Relaxed surfaces of InRh3S6 (I41/amd)

Miller indices refer to the conventional cell with roughly a = 7.2 Å, c = 29.9 Å. A slab's termination, or an adsorbate's site, needn't be the most stable one. Unless it was free, the lattice is the bulk crystal's, which may come from another functional.

A (001) slab (4 In, 12 Rh and 24 S atoms), relaxed in r2SCAN+rVV10:
40
Lattice="7.1774 0 0 0 7.1774 0 0 0 27.1568" pbc="T T F"
S 2.089 5.383 7.189
S 5.088 5.383 7.189
S 2.026 1.794 7.444
S 5.151 1.794 7.444
Rh 3.589 0.034 7.473
Rh 3.589 3.554 7.473
In 0 5.383 8.444
S 3.589 0.295 9.679
S 3.589 3.294 9.679
Rh 1.801 1.794 9.862
Rh 5.376 1.794 9.862
S 0 0.261 9.985
S 0 3.328 9.985
In 3.589 5.383 11.106
S 1.57 1.794 12.243
S 5.607 1.794 12.243
Rh 0 0.049 12.308
Rh 0 3.539 12.308
S 1.554 5.383 12.482
S 5.623 5.383 12.482
S 0 3.829 14.675
S 0 6.937 14.675
Rh 1.844 5.383 14.849
Rh 5.334 5.383 14.849
S 3.589 3.813 14.914
S 3.589 6.953 14.914
In 0 1.794 16.05
S 2.056 5.383 17.172
S 5.122 5.383 17.172
Rh 3.589 0.007 17.295
Rh 3.589 3.582 17.295
S 2.089 1.794 17.478
S 5.088 1.794 17.478
In 0 5.383 18.712
S 3.589 0.232 19.713
Rh 1.829 1.794 19.684
Rh 5.349 1.794 19.684
S 3.589 3.357 19.713
S 0 0.295 19.968
S 0 3.294 19.968

A (110) slab (12 In, 36 Rh and 72 S atoms), relaxed in r2SCAN+rVV10 with the first 40 atoms held:
120
Lattice="10.1503 0 0 -5.0752 15.0025 0 0 0 28.4864" pbc="T T F"
In 3.806 1.298 12.245
In -1.269 6.204 12.245
S 7.802 0.158 13.324
S 4.885 7.343 13.324
S -2.366 10.159 13.342
S -0.172 12.345 13.342
S -0.155 2.398 13.359
S 2.693 5.104 13.359
Rh 0 0 13.514
Rh 7.648 2.476 13.479
Rh 5.04 5.025 13.479
Rh 2.538 7.501 13.514
Rh 0.035 9.978 13.549
Rh -2.573 12.526 13.549
S 5.247 2.658 13.686
S 7.441 4.843 13.686
S 0.19 7.66 13.704
S 2.382 9.899 13.669
S 5.23 12.605 13.669
S -2.727 14.844 13.704
In 6.344 8.799 14.783
In 1.269 13.705 14.783
S 7.441 2.658 15.88
S 5.247 4.843 15.88
S 2.348 7.66 15.862
S 0.155 9.899 15.896
S -2.693 12.605 15.896
S -4.885 14.844 15.862
Rh 2.503 9.978 16.017
Rh 5.11 12.526 16.017
Rh 2.538 0 16.052
Rh 5.04 2.476 16.087
Rh 7.648 5.025 16.087
Rh 0 7.501 16.052
S 4.885 0.158 16.241
S 2.693 2.398 16.207
S -0.155 5.104 16.207
S -2.348 7.343 16.241
S 4.903 10.159 16.223
S 2.709 12.345 16.223
S 4.941 2.358 8.109
S 7.747 5.143 8.109
S 2.751 10.202 8.234
S 4.861 12.302 8.234
S 2.745 0.158 8.287
S -0.207 7.344 8.287
Rh 2.539 2.469 8.542
In 7.579 2.555 8.491
S 0.108 2.662 8.524
S 2.43 4.839 8.524
In 5.109 4.946 8.491
Rh -0.001 5.032 8.542
Rh -2.528 7.534 8.573
S 5.251 7.608 8.582
S -2.711 9.872 8.607
Rh 5.098 10.007 8.581
Rh 2.515 12.496 8.581
S 0.174 12.632 8.607
S 2.361 14.896 8.582
Rh -0.009 14.97 8.573
In 1.281 8.808 9.607
In -3.819 13.696 9.607
S 2.34 2.682 10.78
S 0.198 4.819 10.78
S 7.399 7.687 10.798
S 5.235 9.893 10.837
S 2.377 12.611 10.837
S 0.214 14.816 10.798
Rh -0.003 2.479 10.987
Rh 2.54 5.022 10.987
Rh 5.083 7.548 10.979
Rh -2.579 9.987 10.977
Rh 0.041 12.516 10.977
Rh 2.53 14.956 10.979
S 7.791 2.374 11.108
S 4.897 5.127 11.108
S -0.159 10.151 11.139
S -2.379 12.352 11.139
S 9.98 0.134 11.152
S 2.708 7.367 11.152
In 8.88 1.282 17.355
In 3.808 6.219 17.355
S 2.71 0.131 18.409
S 4.914 2.396 18.432
S 7.774 5.105 18.432
S -0.172 7.371 18.409
S 2.688 10.146 18.427
S 4.924 12.357 18.427
Rh 2.551 2.467 18.566
Rh -0.013 5.035 18.566
Rh -2.537 7.527 18.579
Rh 5.115 9.977 18.6
Rh 2.498 12.527 18.6
Rh 0 14.976 18.579
S 0.21 2.713 18.741
S 2.328 4.788 18.741
S 5.316 7.694 18.737
S -2.701 9.893 18.74
S 0.164 12.611 18.74
S 2.297 14.809 18.737
In 1.246 8.805 19.985
In -3.783 13.699 19.985
Rh 7.597 0.035 20.924
Rh -0.017 2.535 20.935
Rh 2.555 4.966 20.935
Rh 5.09 7.466 20.924
S 2.408 2.619 21.005
S 0.13 4.882 21.005
S 7.453 7.617 20.95
S 5.247 9.886 20.982
Rh -2.556 9.973 20.974
Rh 0.018 12.531 20.974
S 2.365 12.617 20.982
S 0.16 14.887 20.95
S 7.866 2.293 21.113
S 4.822 5.209 21.113
S 9.948 0.19 21.231
S 2.74 7.311 21.231
S -0.22 10.192 21.34
S -2.318 12.312 21.34
